Relaxed structures from a DFT study of F on O's site in amorphous In-Ga-Zn oxide (In:Ga:Zn = 1:3:2)

They can include metastable forms and reference structures, such as a clean host or a free molecule. Learned potentials proposed many of the starting structures, and made any amorphous part.

A periodic cell (FGa36In12O95Zn24, charge +1), relaxed in r2SCAN:
168
Lattice="12.8947 0 0 0 12.8947 0 0 0 12.8947" pbc="T T T"
O 11.635 0.164 0.142
O 6.64 10.058 0.145
O 9.343 10.68 0.132
Ga 10.588 4.466 0.239
O 9.648 2.865 0.31
O 11.196 8.4 0.295
O 6.285 6.901 0.459
O 3.278 7.386 0.609
O 6.297 12.702 0.585
Zn 3.473 3.18 0.716
O 7.027 2.9 0.828
Ga 0.711 4.91 0.82
O 12.192 3.73 0.914
In 5.11 8.534 0.958
O 4.122 10.379 1.097
Zn 2.313 11.182 1.142
O 0.905 9.714 1.191
Ga 7.658 11.417 1.295
In 6.676 4.995 1.38
Ga 6.146 1.369 1.48
O 0.337 6.582 1.522
Ga 10.072 9.596 1.526
O 8.937 0.015 1.563
O 10.282 5.727 1.561
O 2.222 4.346 1.658
Ga 11.511 7.097 1.656
Zn 1.826 7.934 1.694
Ga 10.728 12.558 1.692
O 0.876 1.526 1.92
Zn 8.828 1.972 2.044
O 4.477 2.006 2.054
O 11.26 10.873 2.155
O 8.423 9.76 2.354
In 12.16 2.556 2.812
O 5.078 4.678 2.761
Zn 4.658 11.412 2.78
O 2.9 12.222 2.765
Zn 2.458 1.183 2.947
O 11.072 8.351 2.905
O 4.917 7.868 3.003
O 6.538 11.413 2.987
O 7.149 1.486 3.063
O 7.859 5.425 3.056
O 11.203 0.635 3.184
Ga 9.63 5.016 3.193
In 12.768 9.876 3.198
O 9.994 3.174 3.286
Ga 1.893 4.342 3.448
O 1.494 8.59 3.534
Ga 4.669 3.047 3.611
Ga 4.44 6.204 3.585
O 0.08 4.345 3.674
O 2.829 2.884 4.047
O 2.642 5.944 3.954
Ga 7.675 10.242 3.968
O 0.667 11.607 4.109
O 10.699 5.88 4.41
Ga 12.39 0.079 4.496
Ga 7.37 0.344 4.457
Zn 4.474 8.892 4.551
O 4.043 10.735 4.64
O 8.562 11.8 4.559
O 0.083 1.768 4.704
Zn 7.041 5.475 4.794
Ga 1.77 7.364 4.843
Ga 2.412 11.621 4.82
In 10.803 7.867 5.014
O 5.49 2.579 5.13
O 5.268 5.965 5.237
O 9.026 9.19 5.228
O 11.722 9.726 5.158
Zn 9.514 2.839 5.293
Ga 12.229 4.976 5.264
O 6.437 9.514 5.397
O 2.712 0.437 5.47
O 0.26 6.687 5.632
O 8.317 4.402 5.724
In 10.051 11.036 5.718
O 6.083 12.67 5.739
O 8.174 1.489 5.803
O 3.311 7.89 5.767
O 11.706 12.259 6.093
In 1.429 2.163 6.183
O 10.862 3.954 6.228
F 7.796 6.884 6.161
Zn 5.25 10.98 6.202
Zn 6.952 3.118 6.294
In 4.438 1.204 6.354
Ga 7.71 8.668 6.436
O 1.832 10.62 6.437
Zn 12.863 10.515 6.504
O 0.469 4.12 6.577
Ga 4.283 6.598 6.698
Zn 9.551 5.468 6.876
O 10.665 7.152 6.976
O 3.164 2.673 7.087
Zn 1.088 5.771 7.393
In 7.374 0.194 7.469
O 3.032 5.536 7.497
O 9.259 11.797 7.524
O 0.037 1.647 7.713
Ga 11.822 3.166 7.657
Zn 11.248 0.246 7.776
O 4.319 10.838 7.868
O 6.453 3.814 7.992
O 5.491 7.031 8.009
Ga 2.652 10.075 7.987
O 5.459 1.062 8.103
O 10.365 1.932 8.089
O 8.32 8.899 8.14
O 12.287 9.612 8.173
Ga 11.824 7.783 8.28
Ga 3.154 3.94 8.366
Zn 6.752 5.586 8.575
O 6.829 11.346 8.632
O 2.968 8.41 8.656
O 8.729 5.911 8.752
O 0.382 6.809 8.791
Ga 8.512 10.673 8.786
O 7.736 1.383 9.088
O 11.677 4.35 9.052
Ga 6.156 2.41 9.18
Ga 8.956 7.657 9.395
O 11.988 12.355 9.404
O 1.728 3.619 9.471
Ga 4.545 7.726 9.505
O 1.742 10.745 9.549
Ga 5.296 10.72 9.45
Zn 0.33 1.059 9.567
Ga 9.384 1.824 9.613
Ga 12.775 10.71 9.597
O 4.355 3.361 9.696
O 2.173 0.636 9.841
O 10.733 7.695 9.77
Zn 10.045 4.925 9.896
Zn 1.701 7.639 9.968
O 5.539 9.074 10.199
O 9.179 10.453 10.402
Zn 2.82 2.3 10.539
O 6.097 5.862 10.46
O 9.238 3.354 10.626
In 0.149 4.232 10.617
O 3.386 6.687 10.553
Ga 2.597 12.006 10.712
O 4.408 11.632 10.825
O 9.771 0.686 10.988
O 6.474 2.947 11.015
Ga 5.234 4.327 11.022
O 8.248 7.819 11.088
O 12.66 2.163 11.225
O 12.153 10.5 11.332
Zn 11.632 7.231 11.397
O 0.517 8.013 11.472
In 10.475 11.737 11.482
O 11.225 5.317 11.608
Ga 7.188 6.543 11.79
Zn 8.068 9.634 11.809
O 1.401 5.212 12.038
Zn 10.91 1.783 12.094
Ga 8.017 3.253 12.063
Ga 3.098 6.062 12.246
O 2.635 2.045 12.387
O 1.791 12.047 12.383
O 4.361 4.67 12.583
O 8.047 5.076 12.567
Ga 12.84 9.358 12.567
Zn 5.191 11.364 12.564
In 0.858 1.024 12.806

A periodic cell (FGa36In12O95Zn24, charge +1), relaxed in HSE06:
168
Lattice="12.8947 0 0 0 12.8947 0 0 0 12.8947" pbc="T T T"
O 11.631 0.153 0.149
O 9.337 10.674 0.145
Ga 10.61 4.462 0.246
O 6.634 10.043 0.161
O 9.663 2.872 0.299
O 11.187 8.412 0.301
O 6.278 6.893 0.468
O 3.276 7.388 0.597
O 6.314 12.702 0.584
Zn 3.474 3.179 0.709
O 7.056 2.901 0.84
Ga 0.714 4.915 0.818
O 12.202 3.735 0.931
In 5.102 8.524 0.966
O 4.119 10.368 1.097
Zn 2.311 11.176 1.143
O 0.887 9.717 1.184
Ga 7.654 11.413 1.305
In 6.712 5.002 1.393
Ga 6.166 1.368 1.476
O 0.324 6.581 1.51
Ga 10.071 9.603 1.542
O 8.946 0.009 1.569
O 10.294 5.727 1.558
Ga 11.507 7.107 1.649
O 2.216 4.342 1.653
Zn 1.808 7.936 1.671
Ga 10.734 12.557 1.701
O 0.87 1.525 1.91
O 4.507 2.016 2.035
Zn 8.835 1.972 2.039
O 11.261 10.874 2.168
O 8.429 9.764 2.369
In 12.177 2.552 2.817
O 5.112 4.681 2.759
Zn 4.644 11.395 2.785
O 2.893 12.222 2.775
O 11.067 8.352 2.903
Zn 2.436 1.178 2.962
O 4.916 7.862 3.003
O 6.529 11.396 2.977
O 7.158 1.474 3.065
O 7.889 5.439 3.054
O 11.22 0.643 3.18
Ga 9.656 5.021 3.191
In 12.764 9.872 3.202
O 10.005 3.181 3.289
Ga 1.903 4.332 3.441
O 1.468 8.57 3.524
Ga 4.687 3.045 3.591
Ga 4.449 6.196 3.58
O 0.094 4.323 3.692
O 2.654 5.932 3.935
O 2.853 2.882 4.022
Ga 7.667 10.255 3.97
O 0.667 11.591 4.118
O 10.718 5.892 4.406
Ga 12.395 0.069 4.489
Ga 7.378 0.362 4.476
Zn 4.49 8.883 4.564
O 4.033 10.723 4.645
O 8.554 11.807 4.562
O 0.132 1.74 4.687
Zn 7.059 5.498 4.784
Ga 1.779 7.347 4.822
Ga 2.412 11.623 4.832
In 10.777 7.88 5.003
O 5.491 2.585 5.121
O 5.273 5.958 5.23
O 9.025 9.202 5.234
O 11.705 9.727 5.152
Zn 9.507 2.861 5.296
Ga 12.24 4.978 5.27
O 6.444 9.526 5.404
O 2.72 0.433 5.488
O 0.295 6.66 5.634
O 8.31 4.413 5.732
O 3.316 7.862 5.75
In 10.039 11.045 5.717
O 6.084 12.681 5.741
O 8.174 1.497 5.817
O 11.686 12.263 6.074
In 1.418 2.152 6.201
O 10.863 3.972 6.236
F 7.785 6.907 6.155
Zn 5.243 10.994 6.2
In 4.439 1.225 6.343
Zn 6.947 3.124 6.303
Ga 7.716 8.685 6.441
O 1.82 10.633 6.446
Zn 12.85 10.51 6.498
O 0.459 4.106 6.59
Ga 4.28 6.574 6.689
Zn 9.553 5.478 6.88
O 10.672 7.167 6.957
O 3.151 2.67 7.082
Zn 1.094 5.775 7.387
In 7.365 0.193 7.472
O 3.034 5.516 7.495
O 9.234 11.781 7.513
O 0.031 1.655 7.713
Ga 11.821 3.177 7.663
Zn 11.265 0.262 7.763
O 4.306 10.852 7.869
O 6.48 3.811 8.011
O 5.467 7.013 8.013
Ga 2.641 10.099 7.994
O 5.471 1.088 8.076
O 10.367 1.938 8.094
O 8.314 8.902 8.148
O 12.288 9.617 8.176
Ga 11.815 7.796 8.274
Ga 3.151 3.926 8.37
Zn 6.75 5.588 8.592
O 2.949 8.428 8.639
O 6.817 11.35 8.628
O 8.737 5.915 8.759
O 0.369 6.821 8.773
Ga 8.495 10.677 8.79
O 7.734 1.359 9.097
O 11.689 4.333 9.077
Ga 6.169 2.407 9.185
Ga 8.95 7.658 9.401
Ga 5.284 10.732 9.445
O 12.013 12.359 9.37
O 1.739 3.613 9.487
Ga 4.517 7.746 9.481
Zn 0.344 1.047 9.565
Ga 9.381 1.811 9.61
O 1.736 10.748 9.562
Ga 12.769 10.717 9.598
O 4.362 3.353 9.69
O 2.183 0.627 9.846
O 10.725 7.709 9.763
Zn 10.048 4.906 9.906
Zn 1.684 7.647 9.956
O 5.52 9.081 10.17
O 9.148 10.475 10.411
Zn 2.836 2.286 10.544
O 6.099 5.844 10.473
O 3.373 6.718 10.55
O 9.223 3.34 10.62
In 0.16 4.204 10.629
Ga 2.597 12.002 10.721
O 4.406 11.63 10.831
O 9.802 0.671 10.968
O 6.471 2.937 11.025
Ga 5.234 4.314 11.02
O 8.229 7.813 11.085
O 12.671 2.154 11.239
O 12.135 10.519 11.329
Zn 11.636 7.223 11.38
O 0.499 8.037 11.464
In 10.448 11.726 11.507
O 11.231 5.31 11.614
Ga 7.173 6.541 11.797
Zn 8.062 9.626 11.82
O 1.388 5.221 12.032
Zn 10.913 1.763 12.097
Ga 8.019 3.26 12.065
Ga 3.093 6.069 12.229
O 2.628 2.042 12.389
O 1.792 12.056 12.389
O 4.331 4.668 12.552
O 8.034 5.078 12.569
Ga 12.816 9.369 12.563
Zn 5.2 11.36 12.573
In 0.864 1.022 12.808

A periodic cell (FGa36In12O95Zn24, charge -1), relaxed in r2SCAN:
168
Lattice="12.8947 0 0 0 12.8947 0 0 0 12.8947" pbc="T T T"
O 11.625 0.175 0.131
O 9.341 10.669 0.118
O 6.63 9.995 0.182
Ga 10.517 4.48 0.287
O 11.18 8.374 0.272
O 9.621 2.848 0.352
O 6.296 6.842 0.505
O 3.265 7.372 0.618
O 6.318 12.657 0.571
Zn 3.482 3.173 0.737
O 6.965 2.864 0.769
Ga 0.673 4.897 0.847
O 12.135 3.752 0.961
In 5.117 8.487 1.003
O 4.108 10.34 1.125
O 0.903 9.682 1.203
Zn 2.3 11.151 1.164
In 6.705 4.932 1.44
Ga 7.66 11.41 1.359
Ga 6.158 1.326 1.461
O 0.303 6.572 1.54
Ga 10.082 9.619 1.536
O 8.939 0.031 1.57
O 2.199 4.33 1.647
O 10.192 5.76 1.582
Ga 11.472 7.08 1.668
Zn 1.816 7.906 1.719
Ga 10.728 12.567 1.688
O 0.838 1.533 1.946
O 4.482 1.949 2.038
Zn 8.857 1.999 2.128
O 11.319 10.889 2.091
O 8.469 9.885 2.409
O 4.973 4.626 2.669
Zn 4.629 11.384 2.825
O 2.877 12.211 2.771
Zn 2.443 1.172 2.934
In 12.133 2.579 2.875
O 11.083 8.406 2.851
O 7.142 1.49 3.05
O 4.965 7.816 3.032
O 6.505 11.396 3.001
O 11.194 0.626 3.195
O 7.733 4.963 3.202
In 12.747 9.838 3.231
O 10.017 3.22 3.338
Ga 9.555 5.131 3.277
Ga 1.958 4.329 3.45
Ga 4.702 3.015 3.582
Ga 4.536 6.138 3.627
O 1.495 8.561 3.554
O 0.168 4.294 3.735
F 8.784 7.155 3.777
O 2.858 2.839 4.032
O 2.716 5.923 3.96
Ga 7.656 10.272 4.056
O 0.649 11.577 4.134
O 10.906 5.874 4.325
Ga 12.361 0.046 4.511
Ga 7.372 0.432 4.508
Zn 4.607 8.883 4.595
O 8.54 11.88 4.591
O 0.066 1.727 4.743
O 4.009 10.717 4.668
Ga 1.854 7.347 4.857
In 10.517 7.873 4.898
Ga 2.389 11.595 4.861
Zn 7.342 6.087 4.99
O 5.486 2.551 5.119
O 11.645 9.669 5.146
Zn 9.466 2.97 5.319
Ga 12.291 5.004 5.288
O 5.356 5.844 5.264
O 8.933 9.299 5.326
O 6.397 9.528 5.392
O 2.697 0.406 5.526
O 0.425 6.624 5.715
O 8.135 1.61 5.821
O 8.326 4.607 5.837
O 3.401 7.863 5.77
In 9.993 11.043 5.775
O 6.079 12.69 5.764
O 11.686 12.224 6.112
In 1.415 2.132 6.209
Zn 6.872 3.356 6.184
Zn 5.28 10.961 6.223
O 10.874 3.993 6.26
Ga 7.621 8.232 6.322
In 4.44 1.196 6.365
Zn 12.81 10.42 6.474
O 1.781 10.59 6.458
O 0.47 4.082 6.639
Ga 4.344 6.53 6.675
O 10.702 7.151 6.91
Zn 9.62 5.505 6.981
O 3.154 2.657 7.099
Zn 1.133 5.77 7.414
In 7.372 0.233 7.483
O 3.066 5.516 7.511
O 9.233 11.84 7.578
O 0.029 1.624 7.749
Ga 11.828 3.168 7.668
Zn 11.241 0.232 7.788
O 4.282 10.864 7.876
O 6.368 3.863 7.965
Ga 2.626 10.085 8.003
O 5.437 1.062 8.133
O 10.375 1.926 8.1
O 5.46 7.004 8.051
O 8.286 8.847 8.094
O 12.299 9.582 8.195
Ga 11.815 7.755 8.258
Ga 3.146 3.924 8.38
Zn 6.759 5.605 8.6
O 2.92 8.418 8.672
Ga 8.442 10.601 8.724
O 6.796 11.38 8.652
O 8.723 5.918 8.81
O 0.352 6.762 8.823
O 7.734 1.453 9.069
Ga 6.137 2.446 9.148
O 11.638 4.332 9.083
Ga 8.924 7.701 9.401
O 11.966 12.337 9.429
O 1.718 3.629 9.497
Ga 4.502 7.733 9.502
Ga 5.269 10.739 9.454
Zn 0.301 1.052 9.604
Ga 9.388 1.829 9.615
Ga 12.764 10.693 9.613
O 1.729 10.759 9.573
O 4.333 3.351 9.717
O 10.716 7.674 9.751
O 2.15 0.641 9.882
Zn 10.025 4.942 9.956
Zn 1.664 7.631 9.979
O 5.494 9.085 10.194
O 9.119 10.441 10.368
O 6.107 5.86 10.498
Zn 2.794 2.312 10.577
In 0.122 4.246 10.629
O 3.357 6.689 10.565
O 9.261 3.335 10.666
Ga 2.582 12.009 10.748
O 4.392 11.627 10.859
O 9.748 0.68 10.991
O 6.48 2.971 10.981
Ga 5.225 4.33 11.027
O 8.25 7.805 11.124
O 12.637 2.173 11.245
O 12.131 10.488 11.345
Zn 11.588 7.244 11.403
In 10.437 11.717 11.448
O 0.492 8.012 11.476
O 11.191 5.321 11.65
Ga 7.208 6.515 11.835
Zn 8.054 9.632 11.819
Zn 10.876 1.788 12.112
Ga 8.003 3.225 12.072
O 1.358 5.215 12.058
Ga 3.065 6.051 12.255
O 2.609 2.035 12.42
O 1.773 12.041 12.415
O 4.308 4.65 12.557
O 8.082 5.047 12.592
Ga 12.816 9.344 12.59
Zn 5.191 11.303 12.594
In 0.826 1.021 12.836

A periodic cell (FGa36In12O95Zn24, charge -1), relaxed in HSE06:
168
Lattice="12.8947 0 0 0 12.8947 0 0 0 12.8947" pbc="T T T"
O 11.626 0.168 0.142
O 9.345 10.66 0.128
O 6.627 9.984 0.195
O 9.638 2.86 0.34
Ga 10.548 4.474 0.295
O 11.176 8.383 0.277
O 6.285 6.84 0.509
O 3.263 7.376 0.604
O 6.332 12.656 0.578
Zn 3.481 3.171 0.73
O 7.001 2.86 0.783
Ga 0.681 4.902 0.844
O 12.153 3.753 0.973
In 5.109 8.481 1.009
O 4.107 10.332 1.123
O 0.888 9.688 1.194
Zn 2.299 11.15 1.164
In 6.725 4.938 1.443
Ga 7.656 11.406 1.374
Ga 6.177 1.327 1.462
O 0.295 6.572 1.527
O 8.949 0.026 1.573
O 2.196 4.327 1.646
O 10.21 5.756 1.58
Ga 10.084 9.626 1.552
Ga 11.471 7.09 1.662
Zn 1.8 7.912 1.695
Ga 10.734 12.566 1.698
O 0.832 1.533 1.936
O 4.511 1.963 2.02
Zn 8.858 2.003 2.117
O 11.32 10.89 2.108
O 8.475 9.895 2.42
O 5.002 4.632 2.671
Zn 4.617 11.368 2.829
O 2.87 12.213 2.778
In 12.147 2.573 2.879
O 11.086 8.406 2.851
Zn 2.412 1.164 2.962
O 4.952 7.814 3.028
O 6.498 11.377 2.999
O 7.152 1.477 3.055
O 11.21 0.631 3.195
O 7.763 4.98 3.184
In 12.745 9.835 3.236
O 10.033 3.219 3.338
Ga 9.578 5.126 3.272
Ga 1.959 4.319 3.446
O 1.472 8.545 3.542
Ga 4.711 3.015 3.565
Ga 4.534 6.136 3.621
O 0.172 4.276 3.746
F 8.786 7.173 3.781
O 2.717 5.912 3.945
O 2.875 2.839 4.009
Ga 7.652 10.28 4.061
O 0.65 11.563 4.146
O 10.904 5.88 4.333
Ga 12.366 0.037 4.508
Ga 7.378 0.443 4.526
Zn 4.617 8.873 4.606
O 8.533 11.886 4.595
O 0.118 1.699 4.722
O 3.998 10.706 4.673
Ga 1.854 7.333 4.835
In 10.509 7.883 4.895
Ga 2.39 11.597 4.877
Zn 7.342 6.08 4.977
O 5.483 2.557 5.111
O 11.634 9.675 5.141
Zn 9.466 2.981 5.321
Ga 12.291 5.002 5.289
O 5.353 5.854 5.256
O 8.934 9.313 5.332
O 6.4 9.532 5.394
O 2.706 0.405 5.539
O 0.437 6.604 5.7
O 8.134 1.612 5.836
O 8.323 4.604 5.829
O 3.395 7.841 5.753
In 9.98 11.052 5.776
O 6.079 12.7 5.769
O 11.664 12.23 6.098
In 1.403 2.123 6.229
Zn 6.874 3.348 6.196
Zn 5.275 10.97 6.217
O 10.874 4.004 6.271
Ga 7.632 8.24 6.33
In 4.441 1.216 6.355
Zn 12.799 10.423 6.472
O 1.771 10.606 6.471
O 0.461 4.073 6.642
Ga 4.335 6.518 6.669
O 10.7 7.169 6.9
Zn 9.607 5.525 6.968
O 3.142 2.654 7.095
Zn 1.133 5.772 7.405
In 7.36 0.229 7.49
O 3.064 5.499 7.506
O 9.211 11.832 7.571
O 0.021 1.634 7.748
Ga 11.824 3.179 7.677
Zn 11.248 0.244 7.78
O 4.276 10.871 7.877
O 6.4 3.857 7.983
Ga 2.618 10.104 8.01
O 5.444 1.085 8.111
O 10.375 1.931 8.112
O 5.437 6.99 8.052
O 8.289 8.853 8.11
O 12.293 9.593 8.198
Ga 11.803 7.772 8.254
Ga 3.142 3.913 8.381
Zn 6.759 5.609 8.606
O 2.908 8.434 8.659
Ga 8.431 10.606 8.732
O 6.787 11.382 8.651
O 8.733 5.92 8.815
O 0.345 6.786 8.794
O 7.728 1.424 9.085
O 11.658 4.32 9.108
Ga 6.149 2.443 9.155
Ga 8.922 7.697 9.407
O 11.988 12.343 9.402
O 1.728 3.623 9.509
Ga 4.48 7.748 9.484
Ga 5.26 10.745 9.451
Zn 0.315 1.041 9.6
Ga 9.381 1.815 9.618
Ga 12.759 10.701 9.613
O 1.724 10.761 9.584
O 4.34 3.347 9.708
O 10.711 7.686 9.749
O 2.161 0.631 9.881
Zn 10.033 4.923 9.961
Zn 1.651 7.636 9.967
O 5.476 9.09 10.173
O 9.095 10.466 10.38
O 6.106 5.847 10.503
Zn 2.81 2.297 10.575
In 0.136 4.213 10.644
O 3.346 6.713 10.561
O 9.245 3.323 10.659
Ga 2.584 12.006 10.754
O 4.391 11.623 10.864
O 9.777 0.666 10.978
O 6.475 2.962 10.993
Ga 5.226 4.322 11.022
O 8.234 7.8 11.121
O 12.649 2.161 11.257
O 12.119 10.505 11.343
Zn 11.592 7.236 11.394
O 0.478 8.033 11.467
In 10.417 11.706 11.471
O 11.201 5.313 11.656
Ga 7.189 6.517 11.837
Zn 8.054 9.623 11.832
Zn 10.88 1.769 12.117
Ga 8.005 3.237 12.073
O 1.351 5.22 12.053
Ga 3.063 6.057 12.24
O 2.6 2.037 12.417
O 1.776 12.053 12.418
O 4.287 4.649 12.531
O 8.057 5.051 12.592
Ga 12.797 9.353 12.584
Zn 5.2 11.301 12.602
In 0.833 1.02 12.838
